Relaxed structures from a DFT study of these cases:
- WCl5 adsorbed on a full inhibitor layer of acetic acid (bound by AcOH → C2H3O2* + ½ H2; 5.6 per nm²) on bare TiN(100)
- the reaction [C2H3O2]* + WCl5 → Cl* + [C2H3O2]WCl4* at a full inhibitor layer of acetic acid (bound by AcOH → C2H3O2* + ½ H2; 5.6 per nm²) on bare TiN(100)
- the reaction WCl5 → WCl4* + Cl* at a full inhibitor layer of acetic acid (bound by AcOH → C2H3O2* + ½ H2; 5.6 per nm²) on bare TiN(100)
- WCl5 adsorbed on a full inhibitor layer of acetic acid (bound by AcOH → C2H3O2* + ½ H2; 5.6 per nm²), less one molecule per cell, on bare TiN(100)
- the reaction [C2H3O2]* + WCl5 → Cl* + [C2H3O2]WCl4* at a full inhibitor layer of acetic acid (bound by AcOH → C2H3O2* + ½ H2; 5.6 per nm²), less one molecule per cell, on bare TiN(100)

They can include metastable forms and reference structures, such as a clean host or a free molecule. Learned potentials proposed many of the starting structures, and made any amorphous part.

A slab (C20Cl5H30N80O20Ti80W, net moment 1.8 μB), relaxed in r2SCAN+rVV10 with the first 80 atoms held:
236
Lattice="13.3585 0 0 0 13.3585 0 0 0 30" pbc="T T F"
N 0 0 6
N 6.679 0 6
Ti 4.676 0.668 6
Ti 11.355 0.668 6
N 2.672 1.336 6
N 9.351 1.336 6
Ti 0.668 2.004 6
Ti 7.347 2.004 6
N 5.343 2.672 6
N 12.023 2.672 6
Ti 3.34 3.34 6
Ti 10.019 3.34 6
N 1.336 4.008 6
N 8.015 4.008 6
Ti 6.011 4.676 6
Ti 12.691 4.676 6
N 4.008 5.343 6
N 10.687 5.343 6
Ti 2.004 6.011 6
Ti 8.683 6.011 6
N 0 6.679 6
N 6.679 6.679 6
Ti 4.676 7.347 6
Ti 11.355 7.347 6
N 2.672 8.015 6
N 9.351 8.015 6
Ti 0.668 8.683 6
Ti 7.347 8.683 6
N 5.343 9.351 6
N 12.023 9.351 6
Ti 3.34 10.019 6
Ti 10.019 10.019 6
N 1.336 10.687 6
N 8.015 10.687 6
Ti 6.011 11.355 6
Ti 12.691 11.355 6
N 4.008 12.023 6
N 10.687 12.023 6
Ti 2.004 12.691 6
Ti 8.683 12.691 6
Ti 0 0 8.112
Ti 6.679 0 8.112
N 4.676 0.668 8.112
N 11.355 0.668 8.112
Ti 2.672 1.336 8.112
Ti 9.351 1.336 8.112
N 0.668 2.004 8.112
N 7.347 2.004 8.112
Ti 5.343 2.672 8.112
Ti 12.023 2.672 8.112
N 3.34 3.34 8.112
N 10.019 3.34 8.112
Ti 1.336 4.008 8.112
Ti 8.015 4.008 8.112
N 6.011 4.676 8.112
N 12.691 4.676 8.112
Ti 4.008 5.343 8.112
Ti 10.687 5.343 8.112
N 2.004 6.011 8.112
N 8.683 6.011 8.112
Ti 0 6.679 8.112
Ti 6.679 6.679 8.112
N 4.676 7.347 8.112
N 11.355 7.347 8.112
Ti 2.672 8.015 8.112
Ti 9.351 8.015 8.112
N 0.668 8.683 8.112
N 7.347 8.683 8.112
Ti 5.343 9.351 8.112
Ti 12.023 9.351 8.112
N 3.34 10.019 8.112
N 10.019 10.019 8.112
Ti 1.336 10.687 8.112
Ti 8.015 10.687 8.112
N 6.011 11.355 8.112
N 12.691 11.355 8.112
Ti 4.008 12.023 8.112
Ti 10.687 12.023 8.112
N 2.004 12.691 8.112
N 8.683 12.691 8.112
Ti 4.677 0.674 10.222
Ti 11.355 0.663 10.227
Ti 0.659 2.009 10.226
Ti 7.358 1.993 10.219
Ti 3.34 3.346 10.221
Ti 10.025 3.34 10.227
Ti 6.012 4.676 10.207
Ti 12.691 4.675 10.242
Ti 1.999 6.012 10.228
Ti 8.685 6.006 10.221
Ti 11.364 7.342 10.226
Ti 4.665 7.359 10.219
Ti 0.669 8.688 10.228
Ti 7.346 8.677 10.222
Ti 3.339 10.026 10.23
Ti 10.012 10.008 10.22
Ti 6.011 11.355 10.218
Ti 12.691 11.355 10.219
Ti 2.011 12.701 10.22
Ti 8.683 12.683 10.23
N 0.002 0.001 10.255
N 2.671 1.345 10.257
N 9.356 1.33 10.258
N 5.348 2.672 10.251
N 12.02 2.672 10.269
N 1.333 4.008 10.264
N 8.017 4.002 10.251
N 4.006 5.349 10.251
N 10.69 5.343 10.265
N 0.003 6.679 10.268
N 6.675 6.679 10.25
N 2.667 8.021 10.259
N 9.352 8.006 10.256
N 5.342 9.354 10.256
N 12.021 9.35 10.255
N 1.339 10.693 10.259
N 8.014 10.683 10.255
N 4.009 12.026 10.255
N 10.683 12.016 10.258
N 6.681 13.356 10.257
N 6.012 4.675 12.234
N 6.011 11.355 12.245
N 12.69 11.355 12.245
N 11.365 0.627 12.289
N 4.668 0.706 12.28
N 0.643 1.993 12.294
N 7.364 1.971 12.281
N 3.376 3.359 12.279
N 10.005 3.361 12.289
N 2.018 5.991 12.287
N 8.649 5.992 12.284
N 4.658 7.379 12.282
N 11.38 7.358 12.292
N 7.355 8.644 12.282
N 0.657 8.723 12.291
N 9.987 9.992 12.281
N 2.035 12.719 12.28
Ti 9.35 1.313 12.377
Ti 2.681 1.356 12.377
Ti 5.359 2.681 12.358
Ti 12.009 2.668 12.402
Ti 1.331 4.002 12.388
Ti 8.015 4.005 12.358
N 12.691 4.674 12.381
Ti 4.01 5.349 12.359
Ti 10.69 5.348 12.392
Ti 0.013 6.683 12.4
Ti 6.667 6.671 12.359
Ti 2.67 8.039 12.381
Ti 9.341 7.993 12.376
Ti 5.339 9.357 12.37
Ti 12.023 9.355 12.37
N 3.342 10.033 12.357
Ti 1.34 10.706 12.379
Ti 8.011 10.671 12.368
Ti 4.011 12.038 12.368
Ti 10.682 12.004 12.377
N 8.68 12.676 12.357
Ti 0 13.355 12.371
Ti 6.682 13.351 12.372
O 9.662 1.444 14.36
O 2.605 1.708 14.374
O 11.671 2.432 14.378
O 5.71 2.808 14.38
O 1.61 3.715 14.366
O 7.717 3.811 14.356
O 4.318 5.532 14.36
O 10.456 5.659 14.37
O 6.326 6.535 14.371
O 0.346 6.902 14.379
O 9.449 7.662 14.377
O 2.356 7.892 14.364
O 5.691 9.487 14.374
O 11.826 9.646 14.361
O 7.715 10.456 14.37
O 1.214 11.067 14.379
O 10.81 11.644 14.38
O 4.297 12.26 14.367
O 0.199 13.065 14.36
O 6.321 13.229 14.379
C 2.239 2.783 14.947
C 6.765 3.221 14.948
C 5.287 6.097 14.949
C 10.69 1.885 14.964
C 9.895 6.627 14.966
C 1.338 7.429 14.967
C 6.731 9.915 14.955
C 11.244 10.603 14.957
C 0.784 12.11 14.956
C 5.271 12.818 14.955
C 10.722 1.756 16.449
H 3.706 2.91 16.435
C 2.617 2.961 16.379
C 6.932 2.967 16.413
C 5.176 6.286 16.43
C 9.774 6.552 16.449
C 6.817 9.747 16.441
C 11.031 10.466 16.43
C 1.007 12.249 16.428
C 5.149 13.025 16.433
H 7.501 2.038 16.506
C 1.33 7.501 16.457
H 4.565 0.579 16.583
H 4.67 7.242 16.592
H 7.302 8.785 16.628
H 10.105 9.897 16.563
H 1.963 12.766 16.552
Cl 12.727 4.583 16.664
H 10.142 0.889 16.758
H 11.743 1.71 16.82
H 2.263 3.914 16.762
H 9.638 5.519 16.766
H 1.818 6.601 16.844
H 8.964 7.184 16.805
H 1.899 8.366 16.792
H 10.261 2.649 16.882
H 5.974 2.839 16.912
H 7.512 3.762 16.879
H 4.566 5.504 16.878
H 6.16 6.334 16.894
H 10.709 6.896 16.902
H 0.317 7.509 16.851
H 5.826 9.72 16.887
H 11.836 9.895 16.889
H 7.431 10.528 16.883
H 1.08 11.276 16.907
H 10.911 11.438 16.902
H 4.601 12.202 16.889
H 0.238 12.868 16.886
H 6.124 13.153 16.895
H 2.198 2.158 16.987
Cl 0.12 2.176 18.808
W 12.86 4.478 18.904
Cl 12.25 6.77 19.084
Cl 1.524 4.958 19.805
Cl 10.973 3.9 20.011

A slab (C20Cl5H30N80O20Ti80W, net moment 1.8 μB), relaxed in r2SCAN+rVV10 with the first 80 atoms held:
236
Lattice="13.3585 0 0 0 13.3585 0 0 0 30" pbc="T T F"
N 0 0 6
N 6.679 0 6
Ti 4.676 0.668 6
Ti 11.355 0.668 6
N 2.672 1.336 6
N 9.351 1.336 6
Ti 0.668 2.004 6
Ti 7.347 2.004 6
N 5.343 2.672 6
N 12.023 2.672 6
Ti 3.34 3.34 6
Ti 10.019 3.34 6
N 1.336 4.008 6
N 8.015 4.008 6
Ti 6.011 4.676 6
Ti 12.691 4.676 6
N 4.008 5.343 6
N 10.687 5.343 6
Ti 2.004 6.011 6
Ti 8.683 6.011 6
N 0 6.679 6
N 6.679 6.679 6
Ti 4.676 7.347 6
Ti 11.355 7.347 6
N 2.672 8.015 6
N 9.351 8.015 6
Ti 0.668 8.683 6
Ti 7.347 8.683 6
N 5.343 9.351 6
N 12.023 9.351 6
Ti 3.34 10.019 6
Ti 10.019 10.019 6
N 1.336 10.687 6
N 8.015 10.687 6
Ti 6.011 11.355 6
Ti 12.691 11.355 6
N 4.008 12.023 6
N 10.687 12.023 6
Ti 2.004 12.691 6
Ti 8.683 12.691 6
Ti 0 0 8.112
Ti 6.679 0 8.112
N 4.676 0.668 8.112
N 11.355 0.668 8.112
Ti 2.672 1.336 8.112
Ti 9.351 1.336 8.112
N 0.668 2.004 8.112
N 7.347 2.004 8.112
Ti 5.343 2.672 8.112
Ti 12.023 2.672 8.112
N 3.34 3.34 8.112
N 10.019 3.34 8.112
Ti 1.336 4.008 8.112
Ti 8.015 4.008 8.112
N 6.011 4.676 8.112
N 12.691 4.676 8.112
Ti 4.008 5.343 8.112
Ti 10.687 5.343 8.112
N 2.004 6.011 8.112
N 8.683 6.011 8.112
Ti 0 6.679 8.112
Ti 6.679 6.679 8.112
N 4.676 7.347 8.112
N 11.355 7.347 8.112
Ti 2.672 8.015 8.112
Ti 9.351 8.015 8.112
N 0.668 8.683 8.112
N 7.347 8.683 8.112
Ti 5.343 9.351 8.112
Ti 12.023 9.351 8.112
N 3.34 10.019 8.112
N 10.019 10.019 8.112
Ti 1.336 10.687 8.112
Ti 8.015 10.687 8.112
N 6.011 11.355 8.112
N 12.691 11.355 8.112
Ti 4.008 12.023 8.112
Ti 10.687 12.023 8.112
N 2.004 12.691 8.112
N 8.683 12.691 8.112
Ti 4.676 0.673 10.222
Ti 11.354 0.663 10.226
Ti 0.659 2.01 10.225
Ti 7.357 1.993 10.218
N 5.347 2.672 10.25
Ti 3.338 3.345 10.22
Ti 10.025 3.339 10.227
Ti 6.011 4.675 10.206
Ti 12.691 4.676 10.241
Ti 1.997 6.012 10.227
Ti 8.684 6.006 10.22
N 6.675 6.679 10.25
Ti 11.363 7.342 10.225
Ti 4.666 7.358 10.218
Ti 0.668 8.688 10.226
Ti 7.346 8.678 10.221
Ti 3.339 10.026 10.23
Ti 10.013 10.009 10.219
Ti 6.011 11.355 10.216
Ti 12.691 11.355 10.218
Ti 2.01 12.7 10.22
Ti 8.684 12.684 10.23
N 0.002 0.001 10.255
N 2.67 1.344 10.257
N 9.355 1.33 10.258
N 12.021 2.671 10.268
N 1.333 4.009 10.264
N 8.017 4.002 10.251
N 4.006 5.349 10.251
N 10.689 5.342 10.264
N 0.002 6.68 10.268
N 2.668 8.02 10.258
N 9.352 8.007 10.257
N 12.021 9.35 10.255
N 5.342 9.354 10.256
N 1.339 10.693 10.259
N 8.014 10.683 10.255
N 4.009 12.026 10.255
N 10.684 12.017 10.259
N 6.681 13.356 10.255
N 6.011 4.675 12.235
N 6.012 11.355 12.245
N 12.691 11.355 12.246
N 11.366 0.628 12.291
N 4.668 0.706 12.283
N 0.643 1.993 12.295
N 7.364 1.972 12.282
N 3.374 3.36 12.283
N 10.004 3.359 12.289
N 2.018 5.991 12.289
N 8.648 5.991 12.281
N 4.658 7.379 12.282
N 11.38 7.358 12.295
N 7.354 8.645 12.282
N 0.657 8.723 12.291
N 9.988 9.99 12.283
N 2.035 12.719 12.283
Ti 9.351 1.314 12.379
Ti 2.68 1.357 12.377
Ti 5.357 2.681 12.359
Ti 12.009 2.667 12.401
Ti 1.332 4.003 12.39
Ti 8.012 4.002 12.358
N 12.691 4.676 12.381
Ti 4.01 5.349 12.358
Ti 10.691 5.348 12.389
Ti 0.013 6.684 12.401
Ti 6.665 6.67 12.358
Ti 2.672 8.037 12.379
Ti 9.342 7.994 12.377
Ti 5.342 9.358 12.37
Ti 12.022 9.355 12.369
N 3.343 10.033 12.36
Ti 1.339 10.707 12.38
Ti 8.01 10.671 12.368
Ti 4.013 12.039 12.368
Ti 10.684 12.003 12.38
N 8.68 12.676 12.36
Ti 0.001 13.355 12.368
Ti 6.681 13.351 12.37
O 9.663 1.455 14.363
O 2.589 1.702 14.378
O 11.673 2.443 14.379
O 5.7 2.813 14.373
O 1.583 3.705 14.367
O 7.708 3.815 14.36
O 4.314 5.538 14.36
O 10.432 5.642 14.365
O 6.322 6.539 14.373
O 0.35 6.911 14.378
O 9.427 7.645 14.377
O 2.36 7.898 14.363
O 5.695 9.485 14.377
O 11.824 9.641 14.361
O 7.718 10.455 14.37
O 1.208 11.068 14.38
O 10.813 11.642 14.38
O 4.306 12.255 14.371
O 0.198 13.068 14.361
O 6.33 13.224 14.376
C 6.742 3.245 14.95
C 5.278 6.112 14.949
C 10.684 1.911 14.966
C 2.169 2.751 14.961
C 9.834 6.589 14.958
C 1.338 7.445 14.966
C 6.736 9.911 14.956
C 11.244 10.598 14.958
C 0.776 12.11 14.958
C 5.289 12.799 14.956
C 2.364 2.864 16.434
C 6.864 3.041 16.427
C 5.15 6.329 16.424
C 9.603 6.462 16.424
C 6.833 9.744 16.442
C 11.024 10.469 16.431
C 0.991 12.237 16.432
C 5.196 12.971 16.441
C 10.697 1.824 16.455
C 1.319 7.54 16.454
H 4.651 0.542 16.624
H 7.395 2.095 16.575
H 4.642 7.289 16.56
H 7.41 8.834 16.628
H 10.007 10.088 16.565
H 2.006 12.619 16.571
H 3.256 2.322 16.742
H 2.417 3.91 16.729
Cl 12.679 4.69 16.704
H 9.608 5.415 16.72
H 8.666 6.943 16.698
H 10.118 0.962 16.783
H 11.712 1.798 16.843
H 0.302 7.59 16.836
H 1.914 8.391 16.781
H 1.5 2.429 16.947
H 10.223 2.727 16.853
H 5.886 2.967 16.897
H 7.459 3.833 16.88
H 4.534 5.555 16.879
H 6.127 6.385 16.9
H 1.768 6.628 16.86
H 5.848 9.63 16.889
H 11.716 9.755 16.873
H 7.374 10.578 16.886
H 0.93 11.264 16.917
H 11.084 11.441 16.918
H 4.628 12.156 16.887
H 0.295 12.948 16.873
H 6.183 13.055 16.888
H 10.417 6.957 16.964
Cl 13.238 2.391 19.009
W 12.663 4.703 18.953
Cl 12.091 7.018 18.976
Cl 10.687 4.221 19.945
Cl 1.261 5.197 19.977

A slab (C20Cl5H30N80O20Ti80W, net moment 2.3 μB), relaxed in r2SCAN+rVV10 with the first 80 atoms held:
236
Lattice="13.3585 0 0 0 13.3585 0 0 0 30" pbc="T T F"
N 0 0 6
N 6.679 0 6
Ti 4.676 0.668 6
Ti 11.355 0.668 6
N 2.672 1.336 6
N 9.351 1.336 6
Ti 0.668 2.004 6
Ti 7.347 2.004 6
N 5.343 2.672 6
N 12.023 2.672 6
Ti 3.34 3.34 6
Ti 10.019 3.34 6
N 1.336 4.008 6
N 8.015 4.008 6
Ti 6.011 4.676 6
Ti 12.691 4.676 6
N 4.008 5.343 6
N 10.687 5.343 6
Ti 2.004 6.011 6
Ti 8.683 6.011 6
N 0 6.679 6
N 6.679 6.679 6
Ti 4.676 7.347 6
Ti 11.355 7.347 6
N 2.672 8.015 6
N 9.351 8.015 6
Ti 0.668 8.683 6
Ti 7.347 8.683 6
N 5.343 9.351 6
N 12.023 9.351 6
Ti 3.34 10.019 6
Ti 10.019 10.019 6
N 1.336 10.687 6
N 8.015 10.687 6
Ti 6.011 11.355 6
Ti 12.691 11.355 6
N 4.008 12.023 6
N 10.687 12.023 6
Ti 2.004 12.691 6
Ti 8.683 12.691 6
Ti 0 0 8.112
Ti 6.679 0 8.112
N 4.676 0.668 8.112
N 11.355 0.668 8.112
Ti 2.672 1.336 8.112
Ti 9.351 1.336 8.112
N 0.668 2.004 8.112
N 7.347 2.004 8.112
Ti 5.343 2.672 8.112
Ti 12.023 2.672 8.112
N 3.34 3.34 8.112
N 10.019 3.34 8.112
Ti 1.336 4.008 8.112
Ti 8.015 4.008 8.112
N 6.011 4.676 8.112
N 12.691 4.676 8.112
Ti 4.008 5.343 8.112
Ti 10.687 5.343 8.112
N 2.004 6.011 8.112
N 8.683 6.011 8.112
Ti 0 6.679 8.112
Ti 6.679 6.679 8.112
N 4.676 7.347 8.112
N 11.355 7.347 8.112
Ti 2.672 8.015 8.112
Ti 9.351 8.015 8.112
N 0.668 8.683 8.112
N 7.347 8.683 8.112
Ti 5.343 9.351 8.112
Ti 12.023 9.351 8.112
N 3.34 10.019 8.112
N 10.019 10.019 8.112
Ti 1.336 10.687 8.112
Ti 8.015 10.687 8.112
N 6.011 11.355 8.112
N 12.691 11.355 8.112
Ti 4.008 12.023 8.112
Ti 10.687 12.023 8.112
N 2.004 12.691 8.112
N 8.683 12.691 8.112
N 0.002 0.001 10.213
Ti 4.667 0.667 10.225
Ti 7.353 1.993 10.213
N 5.342 2.668 10.246
Ti 3.329 3.343 10.221
Ti 10.018 3.333 10.225
N 8.013 4.004 10.245
Ti 6.006 4.675 10.201
Ti 12.696 4.667 10.24
N 4.003 5.346 10.247
Ti 1.997 6.009 10.221
Ti 8.681 6.006 10.214
N 6.674 6.68 10.245
Ti 11.363 7.345 10.221
Ti 4.666 7.357 10.213
N 9.354 8.01 10.25
Ti 0.662 8.695 10.223
Ti 7.35 8.68 10.216
Ti 3.342 10.029 10.23
Ti 10.025 10.013 10.224
N 1.338 10.69 10.247
Ti 6.017 11.356 10.212
Ti 1.976 12.703 10.236
Ti 8.696 12.692 10.237
Ti 11.387 0.658 10.255
N 2.668 1.341 10.261
N 9.361 1.33 10.27
Ti 0.65 1.961 10.258
N 12.022 2.669 10.271
N 1.328 3.993 10.274
N 10.69 5.343 10.259
N 0.002 6.678 10.261
N 2.666 8.019 10.256
N 5.343 9.354 10.251
N 12.026 9.367 10.269
N 8.019 10.688 10.256
Ti 12.705 11.403 10.26
N 4.003 12.027 10.259
N 10.691 12.02 10.274
N 6.682 13.357 10.252
N 9.981 3.375 12.243
N 6.006 4.677 12.225
N 6.016 11.354 12.241
N 11.365 0.647 12.307
N 4.666 0.699 12.284
N 7.36 1.978 12.278
Ti 5.352 2.672 12.348
N 3.368 3.364 12.273
N 12.695 4.678 12.35
N 2.014 5.982 12.288
N 8.648 5.994 12.281
Ti 6.666 6.674 12.349
N 4.658 7.377 12.276
N 11.379 7.362 12.297
N 7.356 8.647 12.278
N 0.652 8.706 12.273
N 3.361 10.02 12.332
N 9.991 9.981 12.253
N 12.731 11.428 12.344
N 2.018 12.701 12.289
Ti 2.665 1.35 12.374
Ti 9.336 1.334 12.406
N 0.625 1.928 12.357
Ti 12.019 2.649 12.386
Ti 1.342 4.028 12.394
Ti 8.001 4.01 12.352
Ti 4.015 5.341 12.353
Ti 10.683 5.36 12.374
Ti 0.007 6.681 12.383
Ti 2.672 8.017 12.368
Ti 9.338 7.997 12.363
Ti 12.018 9.33 12.383
Ti 5.34 9.354 12.364
Ti 1.336 10.693 12.371
Ti 8.008 10.671 12.367
Ti 4.033 12.033 12.366
Ti 10.698 12.034 12.395
N 8.686 12.69 12.366
Ti 6.69 13.354 12.361
Ti 0.07 13.315 13.034
O 11.513 2.848 14.326
O 9.614 1.654 14.368
O 2.656 1.782 14.368
O 5.678 2.82 14.355
O 1.533 3.722 14.385
O 7.673 3.849 14.359
O 4.319 5.536 14.353
O 10.459 5.682 14.376
O 6.32 6.552 14.365
O 0.332 6.869 14.372
O 9.444 7.684 14.374
O 2.366 7.817 14.37
O 5.677 9.47 14.374
O 11.803 9.606 14.366
O 7.699 10.444 14.37
O 1.397 10.58 14.359
O 10.595 11.491 14.352
O 4.357 12.232 14.375
O 6.355 13.25 14.365
O 1.412 12.768 14.75
C 10.522 2.348 14.928
C 6.696 3.289 14.941
C 5.27 6.135 14.937
C 11.122 10.512 14.942
C 5.317 12.826 14.949
C 2.116 2.755 14.964
C 9.915 6.662 14.96
C 1.352 7.343 14.956
C 6.725 9.884 14.951
Cl 12.398 0.253 15.113
C 1.616 11.596 15.105
C 10.375 2.642 16.384
C 6.766 3.155 16.429
C 5.117 6.396 16.401
C 9.775 6.59 16.448
C 6.84 9.675 16.43
C 10.919 10.415 16.42
H 2.945 10.617 16.443
C 5.205 13.056 16.425
C 2.171 2.754 16.46
H 9.72 3.513 16.478
C 1.364 7.297 16.453
H 4.541 7.321 16.497
C 2.096 11.3 16.494
H 4.436 0.46 16.578
H 7.44 8.772 16.583
H 9.858 10.229 16.601
H 7.396 2.289 16.651
H 8.818 6.108 16.669
H 6.149 0.042 16.838
H 1.809 1.789 16.819
H 3.213 2.861 16.772
H 11.342 2.881 16.821
H 1.76 6.322 16.751
H 0.351 7.384 16.842
H 11.515 9.613 16.847
H 9.911 1.802 16.897
H 5.781 2.993 16.859
H 1.577 3.563 16.875
H 7.245 4.026 16.874
H 4.555 5.598 16.883
H 10.565 5.981 16.882
H 6.081 6.542 16.883
H 9.757 7.585 16.889
H 2.009 8.073 16.857
H 5.866 9.519 16.886
H 7.362 10.509 16.895
H 11.169 11.374 16.876
H 4.871 12.149 16.927
H 1.289 10.795 17.03
H 2.36 12.214 17.018
Cl 8.885 4.3 19.386
Cl 7.401 7.4 19.358
Cl 5.094 4.376 19.623
W 7.054 5.334 20.237
Cl 6.844 5.259 22.479

A slab (C20Cl5H30N80O20Ti80W, net moment 2.3 μB), relaxed in r2SCAN+rVV10 with the first 80 atoms held:
236
Lattice="13.3585 0 0 0 13.3585 0 0 0 30" pbc="T T F"
N 0 0 6
N 6.679 0 6
Ti 4.676 0.668 6
Ti 11.355 0.668 6
N 2.672 1.336 6
N 9.351 1.336 6
Ti 0.668 2.004 6
Ti 7.347 2.004 6
N 5.343 2.672 6
N 12.023 2.672 6
Ti 3.34 3.34 6
Ti 10.019 3.34 6
N 1.336 4.008 6
N 8.015 4.008 6
Ti 6.011 4.676 6
Ti 12.691 4.676 6
N 4.008 5.343 6
N 10.687 5.343 6
Ti 2.004 6.011 6
Ti 8.683 6.011 6
N 0 6.679 6
N 6.679 6.679 6
Ti 4.676 7.347 6
Ti 11.355 7.347 6
N 2.672 8.015 6
N 9.351 8.015 6
Ti 0.668 8.683 6
Ti 7.347 8.683 6
N 5.343 9.351 6
N 12.023 9.351 6
Ti 3.34 10.019 6
Ti 10.019 10.019 6
N 1.336 10.687 6
N 8.015 10.687 6
Ti 6.011 11.355 6
Ti 12.691 11.355 6
N 4.008 12.023 6
N 10.687 12.023 6
Ti 2.004 12.691 6
Ti 8.683 12.691 6
Ti 0 0 8.112
Ti 6.679 0 8.112
N 4.676 0.668 8.112
N 11.355 0.668 8.112
Ti 2.672 1.336 8.112
Ti 9.351 1.336 8.112
N 0.668 2.004 8.112
N 7.347 2.004 8.112
Ti 5.343 2.672 8.112
Ti 12.023 2.672 8.112
N 3.34 3.34 8.112
N 10.019 3.34 8.112
Ti 1.336 4.008 8.112
Ti 8.015 4.008 8.112
N 6.011 4.676 8.112
N 12.691 4.676 8.112
Ti 4.008 5.343 8.112
Ti 10.687 5.343 8.112
N 2.004 6.011 8.112
N 8.683 6.011 8.112
Ti 0 6.679 8.112
Ti 6.679 6.679 8.112
N 4.676 7.347 8.112
N 11.355 7.347 8.112
Ti 2.672 8.015 8.112
Ti 9.351 8.015 8.112
N 0.668 8.683 8.112
N 7.347 8.683 8.112
Ti 5.343 9.351 8.112
Ti 12.023 9.351 8.112
N 3.34 10.019 8.112
N 10.019 10.019 8.112
Ti 1.336 10.687 8.112
Ti 8.015 10.687 8.112
N 6.011 11.355 8.112
N 12.691 11.355 8.112
Ti 4.008 12.023 8.112
Ti 10.687 12.023 8.112
N 2.004 12.691 8.112
N 8.683 12.691 8.112
N 0.002 0.001 10.213
Ti 4.667 0.668 10.225
Ti 7.353 1.993 10.214
N 5.342 2.668 10.246
Ti 3.329 3.343 10.221
Ti 10.018 3.334 10.225
N 8.013 4.003 10.245
Ti 6.006 4.674 10.201
Ti 12.695 4.667 10.241
N 4.003 5.346 10.245
Ti 1.997 6.009 10.22
Ti 8.681 6.006 10.214
N 6.674 6.68 10.245
Ti 11.364 7.345 10.22
Ti 4.666 7.357 10.213
N 9.354 8.01 10.249
Ti 0.663 8.695 10.223
Ti 7.349 8.68 10.215
Ti 3.342 10.029 10.23
Ti 10.025 10.013 10.223
N 1.338 10.69 10.247
Ti 6.016 11.357 10.211
Ti 1.976 12.704 10.236
Ti 8.695 12.692 10.236
Ti 11.387 0.658 10.256
N 2.668 1.341 10.261
N 9.361 1.33 10.269
Ti 0.65 1.96 10.259
N 12.022 2.669 10.271
N 1.328 3.993 10.274
N 10.689 5.343 10.26
N 0.001 6.678 10.261
N 2.666 8.02 10.256
N 5.343 9.354 10.251
N 12.027 9.367 10.269
N 8.019 10.688 10.254
Ti 12.706 11.403 10.261
N 4.003 12.027 10.259
N 10.691 12.021 10.274
N 6.682 13.357 10.252
N 9.98 3.375 12.244
N 6.006 4.677 12.224
N 6.016 11.355 12.24
N 11.364 0.648 12.308
N 4.666 0.699 12.285
N 7.359 1.979 12.281
Ti 5.353 2.672 12.35
N 3.367 3.364 12.273
Ti 4.014 5.339 12.35
N 2.014 5.981 12.288
N 8.647 5.995 12.282
N 4.658 7.377 12.276
N 11.378 7.362 12.296
N 7.356 8.648 12.276
N 0.653 8.706 12.272
N 3.362 10.02 12.332
N 9.992 9.982 12.252
N 12.731 11.429 12.343
N 2.018 12.701 12.29
Ti 9.335 1.332 12.404
Ti 2.665 1.35 12.375
N 0.625 1.927 12.356
Ti 12.018 2.649 12.386
Ti 1.342 4.028 12.394
Ti 8.002 4.009 12.352
N 12.694 4.678 12.351
Ti 10.682 5.363 12.375
Ti 0.008 6.679 12.385
Ti 6.667 6.674 12.35
Ti 2.672 8.016 12.37
Ti 9.337 7.998 12.359
Ti 12.017 9.329 12.382
Ti 5.341 9.355 12.365
Ti 1.336 10.692 12.371
Ti 8.009 10.673 12.363
Ti 4.033 12.034 12.367
Ti 10.699 12.034 12.395
N 8.686 12.69 12.365
Ti 6.689 13.355 12.362
Ti 0.074 13.313 13.036
O 11.509 2.849 14.327
O 4.313 5.537 14.346
O 9.611 1.652 14.367
O 2.655 1.782 14.369
O 5.677 2.828 14.359
O 1.528 3.719 14.382
O 7.673 3.858 14.365
O 10.454 5.687 14.381
O 6.315 6.553 14.365
O 0.327 6.879 14.367
O 9.44 7.69 14.369
O 2.361 7.826 14.372
O 5.685 9.472 14.372
O 11.807 9.605 14.367
O 7.705 10.449 14.361
O 1.392 10.578 14.357
O 10.601 11.492 14.352
O 4.358 12.228 14.374
O 6.356 13.245 14.364
O 1.41 12.765 14.748
C 10.519 2.345 14.926
C 6.687 3.314 14.945
C 5.255 6.15 14.929
C 6.733 9.89 14.947
C 11.129 10.514 14.942
C 2.109 2.753 14.963
C 9.906 6.669 14.958
C 1.329 7.387 14.956
C 5.326 12.808 14.951
Cl 12.399 0.258 15.116
C 1.617 11.592 15.104
C 10.372 2.634 16.384
C 6.733 3.214 16.441
C 5.074 6.452 16.382
C 9.755 6.604 16.447
H 4.621 7.447 16.434
C 1.252 7.487 16.446
C 6.852 9.685 16.425
C 10.956 10.439 16.425
H 2.934 10.588 16.436
C 5.231 13.008 16.433
C 2.14 2.742 16.459
H 9.742 3.523 16.475
C 2.108 11.298 16.487
H 4.482 0.426 16.61
H 7.424 8.765 16.577
H 9.888 10.447 16.649
H 7.288 2.307 16.689
H 8.802 6.108 16.659
H 0.523 8.266 16.683
H 1.618 1.844 16.799
H 3.176 2.674 16.795
H 11.343 2.843 16.825
H 4.394 5.743 16.849
H 11.425 9.548 16.834
H 6.187 13.321 16.842
H 9.884 1.802 16.888
H 5.73 3.134 16.856
H 1.669 3.631 16.87
H 7.264 4.061 16.872
H 10.555 6.016 16.891
H 6.031 6.49 16.901
H 0.88 6.551 16.861
H 9.715 7.602 16.877
H 2.211 7.753 16.882
H 5.877 9.564 16.889
H 7.404 10.506 16.881
H 11.39 11.339 16.866
H 4.88 12.098 16.918
H 1.295 10.822 17.043
H 2.403 12.21 16.998
Cl 3.94 8.935 18.983
Cl 7.327 7.242 19.353
Cl 3.875 5.549 19.772
W 5.176 7.378 20.082
Cl 5.54 7.839 22.256
